Relaxed point defects in InAlS3 (P61)

Each is one defect in a periodic cell, named by the atoms that it adds and removes. Nearby atoms may have rearranged, and its site needn't be the most stable one. Unless it was free, the lattice is the bulk crystal's, which may come from another functional.

One interstitial Al atom (Al19In18S54, charge +3), loosely relaxed in r2SCAN:
91
Lattice="10.1677 5.8703 0 0 11.7406 0 0 0 17.9637" pbc="T T T"
S 1.227 2.04 0.129
S 4.331 4.129 0.172
S 7.796 9.946 0.224
S 0.98 10.088 0.167
S 0.991 5.772 0.368
S 7.822 5.755 0.379
S 4.433 11.572 0.4
Al 1.114 2.024 2.379
Al 4.457 3.9 2.417
Al 0.961 9.795 2.403
Al 7.869 9.81 2.498
S 5.846 13.929 2.643
S 2.405 8.111 2.665
In 7.842 5.771 3.034
In 1.088 6.014 2.974
In 4.733 11.738 3.001
S 9.168 8.027 3.096
S 5.289 5.849 3.188
S 1.979 11.786 3.188
S 8.73 11.767 3.187
S 2.346 3.694 3.296
S 5.825 9.507 3.322
S 9.135 15.417 3.319
Al 5.518 5.744 5.483
Al 8.955 11.674 5.484
S 7.742 6.019 5.649
S 1.031 6.103 5.609
Al 2.24 11.703 5.574
S 4.463 11.922 5.585
In 5.688 9.749 6.016
In 9.063 15.669 6.038
S 1.042 1.767 6.19
S 4.381 7.57 6.184
S 7.788 13.471 6.195
S 4.667 3.854 6.319
In 2.202 4.034 6.267
S 1.393 9.769 6.254
S 8.177 9.766 6.315
Al 1.172 1.817 8.491
Al 4.589 7.703 8.464
Al 7.986 13.588 8.477
S 5.431 9.779 8.652
S 8.848 15.655 8.674
S 2.007 3.893 8.809
In 4.525 3.886 9.042
In 1.153 9.723 8.968
In 7.911 9.792 8.981
S 9.164 7.55 9.082
S 2.444 7.549 9.182
S 2.455 11.862 9.191
S 5.836 13.456 9.19
S 5.807 6.018 9.291
S 9.215 11.91 9.299
Al 9.16 7.774 11.338
Al 2.421 7.801 11.459
Al 5.828 13.698 11.461
S 7.853 9.563 11.648
S 4.457 3.715 11.713
S 1.072 9.588 11.658
In 2.386 11.675 11.837
S 1.139 2.157 11.999
In 5.688 5.875 11.95
In 9.082 11.724 11.953
S 8.25 5.85 12.107
S 1.461 5.875 12.209
S 4.884 11.75 12.179
S 4.48 8.049 12.291
S 7.892 13.914 12.284
Al 8.02 5.948 14.356
Al 4.6 11.884 14.44
In 1.196 2.026 14.47
Al 1.172 5.995 14.461
S 5.828 5.707 14.661
S 9.145 11.545 14.666
S 2.373 11.633 14.651
In 4.552 7.838 14.924
In 7.94 13.715 14.914
S 8.928 7.905 15.097
S 5.757 10.075 15.207
S 9.196 15.94 15.165
S 2.279 4.116 15.259
S 2.062 7.861 15.309
S 5.447 13.772 15.283
Al 8.998 15.778 17.42
Al 2.171 4.07 17.519
Al 5.591 9.873 17.464
In 8.898 7.818 17.565
S 8.175 13.716 17.634
S 4.791 7.805 17.655
In 2.319 7.896 17.923
In 5.7 13.703 17.889

One interstitial Al atom (Al19In18S54, charge +2, atomic moments summing to 0.6 μB), relaxed in r2SCAN:
91
Lattice="10.1677 5.8703 0 0 11.7406 0 0 0 17.9637" pbc="T T T"
S 1.466 2.034 0.103
S 4.43 4.18 0.156
S 7.759 10.043 0.204
S 0.899 10.071 0.184
S 7.565 5.507 0.419
S 1.051 5.764 0.366
S 4.366 11.583 0.382
Al 1.153 2.039 2.295
Al 4.478 3.906 2.395
Al 0.95 9.792 2.418
Al 7.88 9.831 2.434
S 5.851 13.919 2.644
S 2.414 8.128 2.674
In 7.82 5.734 2.959
In 1.129 6.003 2.962
S 9.182 8.014 2.992
In 4.714 11.731 2.967
S 5.259 5.85 3.211
S 1.965 11.788 3.186
S 8.776 11.758 3.192
S 2.372 3.683 3.299
S 5.852 9.526 3.324
S 9.14 15.389 3.354
Al 5.534 5.752 5.484
Al 8.993 11.665 5.477
S 7.759 6.03 5.608
S 1.067 6.104 5.613
Al 2.238 11.707 5.556
S 4.46 11.927 5.57
In 5.708 9.764 5.994
In 9.063 15.675 6.022
S 1.045 1.769 6.195
In 2.226 4.02 6.241
S 4.401 7.582 6.188
S 7.813 13.454 6.201
S 4.694 3.86 6.335
S 1.397 9.783 6.271
S 8.199 9.765 6.32
Al 1.177 1.829 8.499
Al 4.595 7.726 8.463
Al 7.996 13.593 8.478
S 5.447 9.799 8.637
S 8.841 15.667 8.667
S 2.02 3.904 8.797
In 4.537 3.901 9.041
In 1.148 9.749 8.973
In 7.929 9.795 8.979
S 9.175 7.555 9.101
S 2.45 7.578 9.185
S 2.451 11.88 9.219
S 5.844 13.464 9.19
S 5.804 6.043 9.303
S 9.224 11.92 9.308
Al 9.15 7.775 11.368
Al 2.419 7.817 11.464
Al 5.82 13.697 11.462
S 7.838 9.569 11.634
S 4.455 3.72 11.702
S 1.058 9.595 11.659
In 2.351 11.699 11.878
S 1.12 2.176 12.035
In 5.68 5.885 11.967
In 9.086 11.719 11.964
S 8.241 5.837 12.106
S 1.47 5.885 12.203
S 4.859 11.759 12.178
S 4.476 8.064 12.293
S 7.882 13.903 12.286
Al 8.021 5.958 14.367
Al 4.577 11.891 14.443
In 1.125 2.037 14.534
Al 1.19 5.984 14.466
S 9.158 11.529 14.643
S 2.348 11.646 14.647
S 5.812 5.725 14.651
In 4.55 7.858 14.948
In 7.924 13.688 14.922
S 8.879 7.914 15.071
S 2.303 4.116 15.249
S 5.74 10.097 15.209
S 9.141 15.917 15.208
S 2.054 7.87 15.298
S 5.429 13.777 15.273
Al 2.267 4.063 17.527
Al 5.602 9.914 17.484
Al 8.897 15.703 17.472
S 8.168 13.596 17.609
In 8.881 7.695 17.691
S 4.776 7.839 17.658
In 2.307 7.921 17.923
In 5.695 13.691 17.895

One interstitial In atom (Al18In19S54, charge +3), relaxed in r2SCAN:
91
Lattice="10.1677 5.8703 0 0 11.7406 0 0 0 17.9637" pbc="T T T"
S 4.321 4.13 0.161
S 7.768 9.966 0.219
S 0.992 10.067 0.182
S 0.976 5.745 0.345
S 7.849 5.767 0.379
S 4.428 11.598 0.403
In 1.124 1.981 2.358
Al 4.501 3.94 2.405
Al 0.962 9.721 2.409
Al 7.812 9.827 2.49
S 5.868 13.951 2.639
S 2.418 8.055 2.659
In 1.072 6.003 2.974
In 4.757 11.764 3.025
In 7.858 5.752 3.053
S 5.331 5.878 3.193
S 9.014 8.042 3.194
S 8.721 11.764 3.188
S 5.778 9.521 3.326
S 2.079 11.61 3.253
S 9.139 15.388 3.336
S 2.437 3.803 3.368
Al 5.542 5.747 5.5
Al 8.946 11.66 5.489
S 1.014 6.099 5.627
Al 2.277 11.677 5.64
S 4.494 11.938 5.64
S 7.758 6.004 5.688
In 5.694 9.755 6.033
In 9.068 15.657 6.058
S 1.06 1.755 6.181
S 4.394 7.571 6.188
S 7.789 13.463 6.2
S 4.68 3.861 6.329
In 2.212 4.042 6.289
S 1.403 9.747 6.298
S 8.177 9.751 6.327
Al 1.165 1.819 8.485
Al 4.587 7.705 8.469
Al 7.981 13.584 8.482
S 5.422 9.781 8.668
S 8.846 15.648 8.689
S 2.007 3.888 8.829
In 4.53 3.888 9.041
In 1.15 9.719 8.988
In 7.904 9.782 8.984
S 9.162 7.541 9.078
S 2.445 7.544 9.191
S 2.444 11.867 9.198
S 5.833 13.451 9.197
S 5.808 6.023 9.295
S 9.206 11.902 9.299
Al 9.153 7.768 11.331
Al 2.421 7.807 11.461
Al 5.822 13.701 11.465
S 7.849 9.559 11.648
S 4.448 3.717 11.709
S 1.075 9.594 11.672
In 2.383 11.686 11.844
In 5.68 5.877 11.945
In 9.075 11.725 11.948
S 1.133 2.165 11.978
S 8.243 5.836 12.087
S 1.455 5.882 12.194
S 4.881 11.752 12.181
S 4.48 8.054 12.292
S 7.888 13.916 12.283
Al 8.017 5.945 14.333
Al 1.174 6.007 14.442
Al 4.594 11.9 14.44
In 1.194 2.048 14.456
S 5.827 5.709 14.656
S 9.149 11.551 14.662
S 2.369 11.651 14.651
In 4.553 7.843 14.92
In 7.946 13.723 14.912
S 8.9 7.93 15.026
S 2.313 4.141 15.202
S 5.743 10.088 15.207
S 9.207 15.952 15.159
S 2.061 7.869 15.301
S 5.452 13.789 15.274
Al 9.01 15.79 17.414
Al 2.168 4.074 17.456
In 8.85 7.845 17.494
Al 5.561 9.891 17.461
S 8.177 13.73 17.628
S 4.78 7.813 17.651
S 1.211 2.02 17.872
In 2.306 7.864 17.912
In 5.702 13.713 17.877

One interstitial In atom (Al18In19S54, charge +1), relaxed in r2SCAN:
91
Lattice="10.1677 5.8703 0 0 11.7406 0 0 0 17.9637" pbc="T T T"
In 2.237 7.833 0.003
S 4.27 4.168 0.184
S 0.843 9.965 0.226
S 7.716 5.673 0.313
S 7.682 10.045 0.259
S 4.296 11.573 0.309
S 0.953 5.706 0.446
In 8.645 13.531 1.865
Al 4.448 3.91 2.449
Al 7.724 9.645 2.498
Al 1.051 9.846 2.501
S 5.829 13.862 2.537
S 9.159 7.954 2.638
S 2.366 8.047 2.705
In 7.856 5.913 3.019
In 4.542 11.727 2.975
In 1.271 5.822 3.093
S 5.344 5.845 3.21
S 2.012 11.76 3.202
S 2.435 3.637 3.368
S 5.693 9.531 3.366
S 8.889 11.345 3.462
S 9.242 15.663 3.567
Al 5.552 5.821 5.513
Al 2.221 11.673 5.494
S 4.442 11.995 5.638
S 1.122 6.093 5.743
S 7.744 6.177 5.724
Al 9.07 11.64 5.727
In 2.311 3.91 6.043
In 5.642 9.835 6.041
S 1.025 1.727 6.203
S 4.36 7.622 6.198
S 7.877 13.499 6.215
In 9.033 15.832 6.207
S 4.79 3.897 6.341
S 8.133 9.747 6.431
S 1.366 9.812 6.401
Al 1.178 1.879 8.486
Al 4.531 7.754 8.475
Al 7.939 13.618 8.497
S 2.026 3.944 8.691
S 5.36 9.826 8.689
S 8.786 15.69 8.78
In 4.504 3.948 8.997
In 1.131 9.813 9.046
In 7.843 9.779 9.031
S 5.767 13.468 9.129
S 2.394 7.609 9.208
S 9.201 7.608 9.196
S 5.765 6.09 9.317
S 9.167 11.922 9.283
S 2.398 11.956 9.34
Al 5.7 13.687 11.396
Al 2.37 7.855 11.476
Al 9.145 7.862 11.453
S 4.383 3.74 11.657
S 1.001 9.618 11.695
S 7.774 9.627 11.668
In 9.057 11.761 11.922
In 5.616 5.898 11.97
In 2.224 11.781 11.973
S 4.78 11.748 12.132
S 7.801 13.975 12.111
S 1.426 5.92 12.179
S 8.158 5.953 12.16
S 1.024 2.219 12.313
S 4.422 8.077 12.321
Al 1.105 6.032 14.436
Al 7.941 6.073 14.421
Al 4.51 11.84 14.394
S 2.308 11.554 14.644
S 9.052 11.664 14.557
In 7.776 13.865 14.644
S 5.745 5.706 14.662
In 1.086 1.977 14.952
In 4.475 7.84 14.964
S 9.189 16.032 15.034
S 5.234 13.819 15.096
S 2.254 4.231 15.209
S 5.719 10.075 15.175
S 1.985 7.886 15.335
S 8.757 7.965 15.293
S 7.921 13.803 17.206
Al 8.924 15.837 17.265
Al 5.539 9.912 17.438
Al 2.098 4.022 17.466
S 1.303 1.941 17.653
S 4.719 7.838 17.658
In 5.434 13.724 17.684
In 8.983 7.826 17.916

One interstitial In atom (Al18In19S54, charge +2, atomic moments summing to 0.6 μB), loosely relaxed in r2SCAN:
91
Lattice="10.1677 5.8703 0 0 11.7406 0 0 0 17.9637" pbc="T T T"
S 4.281 4.179 0.187
S 0.862 9.974 0.205
S 7.688 10.061 0.229
S 7.714 5.704 0.331
S 4.3 11.562 0.322
S 0.953 5.736 0.432
In 8.276 13.603 2.088
Al 4.418 3.957 2.453
Al 7.718 9.67 2.457
Al 1.065 9.83 2.461
S 9.168 7.998 2.644
S 5.731 13.848 2.623
S 2.409 8.066 2.674
In 7.86 5.942 2.988
In 4.468 11.649 2.986
In 1.304 5.862 3.066
S 5.346 5.862 3.208
S 1.947 11.762 3.196
S 2.412 3.656 3.357
S 5.711 9.519 3.359
S 8.869 11.452 3.377
S 9.214 15.584 3.466
Al 5.564 5.809 5.512
Al 2.183 11.666 5.494
S 4.41 11.956 5.621
S 1.114 6.102 5.7
S 7.78 6.14 5.666
Al 9.064 11.666 5.702
In 2.311 3.917 6.049
In 5.657 9.827 6.051
S 1.016 1.733 6.2
S 4.386 7.612 6.202
S 7.846 13.503 6.194
In 9.009 15.801 6.233
S 4.794 3.89 6.333
S 1.327 9.792 6.37
S 8.156 9.755 6.372
Al 1.18 1.877 8.483
Al 4.552 7.752 8.481
Al 7.931 13.603 8.495
S 2.028 3.948 8.682
S 5.387 9.828 8.683
S 8.778 15.675 8.787
In 4.508 3.945 9.003
In 7.866 9.771 9.014
In 1.126 9.806 9.051
S 5.768 13.461 9.132
S 2.408 7.616 9.201
S 9.202 7.603 9.193
S 5.782 6.08 9.312
S 2.399 11.944 9.323
S 9.177 11.912 9.257
Al 5.72 13.69 11.398
Al 2.376 7.858 11.471
Al 9.153 7.855 11.459
S 4.396 3.738 11.66
S 1.012 9.623 11.703
S 7.788 9.627 11.668
In 9.065 11.752 11.915
In 5.629 5.896 11.964
In 2.24 11.783 11.968
S 4.794 11.757 12.135
S 7.823 13.953 12.133
S 1.423 5.921 12.179
S 8.175 5.938 12.171
S 1.038 2.222 12.304
S 4.434 8.08 12.303
Al 1.134 6.04 14.436
Al 7.926 6.047 14.425
Al 4.538 11.848 14.391
S 9.082 11.647 14.618
S 5.733 5.7 14.658
S 2.338 11.579 14.657
In 7.835 13.804 14.672
In 1.1 1.991 14.936
In 4.488 7.85 14.933
S 5.335 13.814 15.127
S 9.126 15.965 15.102
S 2.283 4.236 15.209
S 5.736 10.08 15.165
S 1.996 7.912 15.306
S 8.771 7.927 15.297
Al 8.92 15.835 17.34
Al 5.544 9.905 17.42
Al 2.097 4.043 17.463
S 7.943 13.777 17.472
S 4.734 7.833 17.637
S 1.32 1.959 17.653
In 5.388 13.719 17.685
In 2.257 7.839 17.92
In 9.007 7.85 17.909

S in place of one Al atom (Al17In18S55, charge +3), relaxed in r2SCAN:
90
Lattice="10.1677 5.8703 0 0 11.7406 0 0 0 17.9637" pbc="T T T"
In 2.262 7.824 0.033
In 5.656 13.701 0.041
In 9.036 7.849 0.095
S 4.351 4.16 0.221
S 0.985 10.029 0.214
S 7.727 10.014 0.213
S 0.945 5.707 0.33
S 7.765 5.72 0.297
S 4.366 11.564 0.32
Al 4.382 3.905 2.497
Al 0.993 9.772 2.489
Al 7.749 9.776 2.492
S 2.354 7.997 2.698
S 9.106 8.006 2.746
S 5.741 13.87 2.703
In 7.885 5.844 3.001
In 1.098 5.859 2.997
In 4.479 11.735 2.992
S 5.349 5.831 3.224
S 1.941 11.707 3.224
S 8.716 11.7 3.211
S 2.311 3.674 3.32
S 5.681 9.547 3.307
S 9.092 15.408 3.309
Al 5.593 5.72 5.484
Al 2.176 11.581 5.484
Al 8.967 11.604 5.465
S 0.993 6.044 5.71
S 7.796 6.008 5.73
S 4.38 11.904 5.725
In 2.226 3.897 5.942
In 5.591 9.748 5.919
In 9.03 15.597 5.949
S 0.975 1.65 6.247
S 7.777 13.381 6.231
S 4.711 3.843 6.338
S 4.439 7.528 6.263
S 1.355 9.67 6.311
S 8.113 9.673 6.291
Al 1.315 1.83 8.465
Al 4.63 7.678 8.522
Al 7.924 13.598 8.48
S 1.987 3.92 8.688
S 8.84 15.615 8.701
S 5.426 9.757 8.79
In 7.854 9.769 8.802
In 4.477 3.893 8.943
In 1.154 9.683 8.917
S 2.477 7.519 9.205
S 9.215 7.551 9.24
S 5.791 13.479 9.219
S 2.467 11.856 9.298
S 5.844 5.981 9.398
S 9.047 11.856 9.462
S 9.22 7.791 11.413
Al 2.43 7.831 11.458
Al 5.735 13.776 11.472
S 1.062 9.586 11.631
S 4.227 3.682 11.666
S 7.973 9.24 11.793
In 5.473 5.836 11.946
In 2.444 11.636 11.851
S 0.909 2.25 12.02
S 8.495 5.934 12.03
In 9.14 12.218 11.97
S 1.442 5.916 12.174
S 4.996 11.743 12.18
S 4.458 8.081 12.329
S 7.754 14.283 12.312
Al 8.137 6.042 14.439
S 2.38 11.663 14.446
Al 4.649 11.879 14.447
S 5.924 5.703 14.474
Al 1.141 5.972 14.451
S 9.028 11.647 14.451
In 4.505 7.804 14.987
In 7.841 13.83 14.994
S 9.254 15.962 15.15
S 2.309 4.162 15.192
S 8.9 7.953 15.247
S 5.742 10.041 15.18
In 1.191 1.91 15.274
S 2.008 7.836 15.305
S 5.364 13.794 15.31
Al 9.016 15.801 17.446
Al 2.202 4.052 17.507
Al 5.575 9.876 17.458
S 4.747 7.785 17.612
S 8.139 13.733 17.596
S 1.376 1.957 17.797

S in place of one Al atom (Al17In18S55, charge +1), loosely relaxed in r2SCAN:
90
Lattice="10.1677 5.8703 0 0 11.7406 0 0 0 17.9637" pbc="T T T"
In 2.25 7.847 0.034
In 5.632 13.71 0.01
S 4.315 4.147 0.214
S 0.926 10.017 0.238
S 7.703 10.009 0.184
S 0.956 5.711 0.329
S 7.716 5.658 0.348
S 4.335 11.59 0.334
Al 4.378 3.924 2.491
Al 0.994 9.781 2.504
Al 7.764 9.779 2.46
S 2.352 8.01 2.714
S 9.114 8.005 2.667
S 5.734 13.894 2.699
In 1.1 5.874 2.983
In 7.887 5.859 2.997
In 4.496 11.75 2.991
S 5.346 5.85 3.212
S 1.952 11.719 3.209
S 8.723 11.713 3.178
S 2.316 3.702 3.322
S 5.706 9.573 3.311
S 9.106 15.429 3.346
Al 8.968 11.646 5.439
Al 5.595 5.766 5.48
Al 2.195 11.635 5.47
S 1 6.081 5.681
S 7.801 6.069 5.7
S 4.404 11.93 5.699
In 2.283 3.959 5.948
In 5.623 9.776 5.951
In 9.038 15.657 5.982
S 1.02 1.721 6.185
S 4.413 7.565 6.226
S 8.144 9.708 6.234
S 7.79 13.427 6.203
S 4.762 3.867 6.309
S 1.364 9.748 6.323
Al 1.328 1.894 8.41
Al 4.632 7.693 8.497
Al 7.98 13.601 8.466
S 2.063 3.97 8.651
S 5.487 9.772 8.714
S 8.835 15.657 8.673
In 7.943 9.818 8.782
In 4.548 3.922 8.967
In 1.148 9.771 8.961
S 2.48 7.62 9.218
S 9.303 7.663 9.164
S 5.84 13.473 9.189
S 2.473 11.924 9.26
S 9.176 11.893 9.334
S 5.801 6.022 9.372
S 9.455 7.909 11.398
Al 2.447 7.903 11.483
Al 5.781 13.687 11.46
S 1.07 9.677 11.64
S 4.313 3.626 11.675
S 8.11 9.424 11.7
In 2.352 11.812 11.858
S 1.196 2.513 11.956
In 9.122 11.827 11.984
In 5.589 5.745 12.106
S 8.002 5.493 12.215
S 1.461 5.982 12.21
S 4.89 11.712 12.157
S 7.837 13.908 12.307
S 4.488 8.007 12.357
Al 7.898 5.823 14.403
Al 4.589 11.872 14.427
Al 1.174 5.99 14.484
S 2.327 11.672 14.478
S 9.13 11.515 14.636
S 5.686 5.629 14.811
In 4.505 7.788 15.014
In 7.896 13.671 15.001
In 1.084 1.935 15.179
S 2.313 4.138 15.183
S 8.788 7.767 15.222
S 5.689 10.05 15.192
S 9.154 15.851 15.233
S 2.014 7.868 15.34
S 5.403 13.751 15.291
Al 2.169 4.027 17.48
Al 5.54 9.904 17.465
Al 8.947 15.718 17.49
S 1.299 1.958 17.734
S 4.723 7.836 17.7
S 8.106 13.647 17.684
In 8.949 7.802 17.943

S in place of one Al atom (Al17In18S55, charge +2, atomic moments summing to 0.7 μB), relaxed in r2SCAN:
90
Lattice="10.1677 5.8703 0 0 11.7406 0 0 0 17.9637" pbc="T T T"
In 2.254 7.836 0.04
In 8.957 7.808 0.016
In 5.618 13.706 0.045
S 4.306 4.15 0.218
S 0.949 10.022 0.237
S 7.711 10.007 0.184
S 0.94 5.713 0.329
S 7.718 5.668 0.33
S 4.335 11.576 0.339
Al 4.367 3.926 2.497
Al 0.999 9.784 2.507
Al 7.759 9.782 2.466
S 2.356 8.009 2.712
S 9.108 8.006 2.685
S 5.727 13.897 2.712
In 1.094 5.878 2.989
In 7.881 5.858 3.001
In 4.49 11.751 3.002
S 5.34 5.852 3.21
S 1.949 11.723 3.217
S 8.715 11.715 3.185
S 2.3 3.698 3.32
S 5.699 9.57 3.309
S 9.1 15.426 3.328
Al 8.966 11.644 5.443
Al 5.592 5.754 5.475
Al 2.192 11.622 5.478
S 0.995 6.078 5.69
S 7.797 6.057 5.704
S 4.399 11.927 5.709
In 2.257 3.943 5.941
In 5.613 9.769 5.938
In 9.042 15.65 5.962
S 1.004 1.698 6.213
S 4.424 7.555 6.237
S 7.785 13.429 6.205
S 4.741 3.862 6.308
S 1.367 9.72 6.312
S 8.135 9.709 6.253
Al 1.341 1.882 8.432
Al 4.648 7.693 8.502
Al 7.962 13.633 8.458
S 2.045 3.965 8.661
S 5.47 9.778 8.731
S 8.853 15.664 8.681
In 7.914 9.832 8.785
In 4.531 3.937 8.94
In 1.169 9.735 8.938
S 2.497 7.58 9.21
S 9.285 7.652 9.193
S 5.83 13.498 9.197
S 2.488 11.905 9.266
S 5.834 6.018 9.381
S 9.142 11.92 9.367
S 9.36 7.907 11.374
Al 2.487 7.869 11.47
Al 5.758 13.741 11.46
S 1.106 9.633 11.634
S 4.278 3.659 11.667
S 8.083 9.438 11.697
In 2.398 11.756 11.841
In 9.142 11.972 11.948
S 1.085 2.425 11.951
In 5.584 5.751 12.068
S 8.119 5.397 12.193
S 1.471 5.961 12.192
S 4.957 11.733 12.165
S 7.799 14.097 12.339
S 4.527 8.016 12.357
S 2.351 11.667 14.449
Al 4.616 11.87 14.434
Al 7.961 5.818 14.453
Al 1.16 5.985 14.462
S 9.077 11.562 14.528
S 5.741 5.624 14.729
In 4.506 7.784 15.018
In 7.874 13.701 15.06
In 1.105 1.906 15.202
S 2.282 4.137 15.183
S 8.808 7.784 15.176
S 5.705 10.043 15.193
S 9.205 15.843 15.243
S 2.011 7.848 15.33
S 5.389 13.76 15.314
Al 2.16 4.033 17.486
Al 5.545 9.894 17.467
Al 8.969 15.729 17.513
S 1.3 1.95 17.741
S 4.73 7.817 17.678
S 8.101 13.66 17.695

S in place of one In atom (Al18In17S55, charge +1), loosely relaxed in r2SCAN:
90
Lattice="10.1677 5.8703 0 0 11.7406 0 0 0 17.9637" pbc="T T T"
In 2.388 7.792 0.035
S 4.131 4.027 0.229
S 9.076 7.872 0.221
S 1.061 9.969 0.199
S 7.797 10.244 0.164
S 7.977 5.683 0.331
S 4.368 11.551 0.336
S 0.916 5.767 0.401
S 9.014 8.035 2.44
Al 7.734 9.965 2.395
Al 4.334 3.877 2.502
Al 1.071 9.753 2.476
S 2.461 8.004 2.708
S 5.749 13.894 2.665
In 7.889 5.681 2.941
In 4.507 11.75 3.001
S 5.359 5.81 3.132
In 1.15 5.911 3.066
S 1.96 11.711 3.199
S 8.77 11.762 3.247
S 5.749 9.591 3.3
S 9.188 15.332 3.315
S 2.296 3.7 3.379
Al 5.609 5.779 5.423
S 7.851 6.067 5.537
Al 2.211 11.642 5.478
Al 8.985 11.658 5.518
S 1.029 6.094 5.723
S 4.424 11.956 5.663
In 2.281 3.943 6.032
In 5.669 9.816 5.99
In 9.086 15.648 5.987
S 1.034 1.706 6.188
S 4.452 7.58 6.171
S 7.793 13.458 6.209
S 4.782 3.903 6.31
S 1.401 9.737 6.313
S 8.158 9.743 6.306
Al 1.196 1.842 8.461
Al 4.607 7.72 8.457
Al 7.985 13.608 8.481
S 2.053 3.908 8.68
S 5.433 9.796 8.658
S 8.837 15.679 8.653
In 4.538 3.912 8.984
In 1.15 9.76 8.98
In 7.915 9.791 8.971
S 9.2 7.589 9.141
S 2.461 7.582 9.195
S 5.834 13.467 9.189
S 5.82 6.045 9.308
S 2.416 11.904 9.297
S 9.202 11.924 9.314
Al 9.132 7.807 11.408
Al 2.407 7.812 11.472
Al 5.77 13.697 11.46
S 7.799 9.589 11.649
S 4.413 3.728 11.665
S 1.037 9.581 11.672
In 2.273 11.725 11.942
In 5.669 5.863 11.968
In 9.049 11.73 11.97
S 1.052 2.189 12.183
S 1.433 5.886 12.215
S 8.214 5.884 12.178
S 4.792 11.78 12.203
S 4.46 8.035 12.317
S 7.825 13.899 12.304
Al 1.164 5.949 14.479
Al 7.976 5.95 14.459
Al 4.536 11.886 14.472
In 0.958 1.951 14.714
S 5.767 5.633 14.656
S 9.123 11.531 14.667
S 2.315 11.616 14.696
In 4.566 7.8 14.963
In 7.889 13.683 14.951
S 9.19 15.872 15.129
S 5.72 10.072 15.169
S 2.211 4.054 15.28
S 5.404 13.767 15.311
S 2.083 7.783 15.359
S 8.77 7.826 15.359
Al 5.637 9.909 17.44
Al 9.114 15.703 17.389
Al 1.971 4.02 17.533
S 4.869 7.808 17.655
S 8.111 13.723 17.667
In 5.623 13.692 17.944
S 0.969 1.934 17.961

Al in place of one S atom (Al19In18S53, charge +1), relaxed in r2SCAN:
90
Lattice="10.1677 5.8703 0 0 11.7406 0 0 0 17.9637" pbc="T T T"
In 5.619 13.681 0.027
S 7.577 5.63 0.082
In 2.258 7.954 0.06
S 0.858 10.092 0.188
S 0.988 2.053 0.32
S 4.163 4.031 0.262
S 7.811 9.85 0.3
S 0.973 5.836 0.492
S 4.387 11.472 0.478
Al 4.356 3.882 2.528
Al 0.81 9.929 2.474
Al 0.337 2.321 2.57
Al 8.376 9.784 2.611
S 2.384 8.312 2.72
S 5.783 13.899 2.683
In 8.11 6.216 3.003
In 4.858 11.609 2.985
In 1.172 6.148 3.125
S 5.267 5.799 3.191
S 8.807 11.943 3.236
S 1.684 11.985 3.162
S 8.971 15.46 3.3
S 2.212 3.743 3.389
S 6.211 9.472 3.353
Al 5.543 5.72 5.421
Al 2.104 11.663 5.398
S 4.361 11.724 5.444
Al 8.995 11.749 5.503
S 7.697 6.098 5.816
S 1.057 6.172 5.768
In 5.786 9.641 5.92
In 8.95 15.71 5.905
S 1.025 1.74 6.215
In 2.202 4.002 6.157
S 4.378 7.547 6.164
S 1.28 9.774 6.235
S 7.737 13.471 6.23
S 4.675 3.841 6.33
S 8.282 9.794 6.317
Al 4.597 7.71 8.427
Al 1.178 1.808 8.493
Al 7.972 13.615 8.493
S 5.488 9.772 8.572
S 8.812 15.67 8.683
S 2.001 3.882 8.773
In 1.105 9.717 8.913
In 7.959 9.788 8.949
In 4.509 3.885 8.994
S 9.171 7.537 9.104
S 2.46 7.582 9.199
S 2.43 11.837 9.216
S 5.815 13.446 9.204
S 5.771 6.027 9.321
S 9.201 11.938 9.335
Al 9.127 7.755 11.358
Al 2.388 7.801 11.48
Al 5.756 13.679 11.468
S 7.821 9.551 11.626
S 4.399 3.704 11.692
S 1.014 9.562 11.658
In 2.319 11.646 11.854
S 1.099 2.138 12.049
In 5.635 5.865 11.958
In 9.039 11.715 11.972
S 8.2 5.826 12.094
S 1.422 5.873 12.249
S 4.817 11.732 12.215
S 7.803 13.877 12.322
S 4.43 8.036 12.352
Al 7.992 5.862 14.36
In 1.131 1.994 14.529
Al 1.115 5.963 14.511
Al 4.536 11.828 14.487
S 5.784 5.641 14.632
S 9.081 11.5 14.66
S 2.306 11.591 14.668
In 4.512 7.772 15.009
In 7.838 13.652 14.959
S 8.862 7.843 15.063
S 9.185 15.828 15.089
S 5.697 10.032 15.287
S 5.344 13.716 15.344
S 2.159 4.079 15.377
S 2.022 7.814 15.361
Al 8.909 15.745 17.357
In 8.763 7.68 17.55
Al 5.621 9.802 17.573
S 8.091 13.662 17.611
Al 1.983 4.018 17.662
S 4.73 7.754 17.7
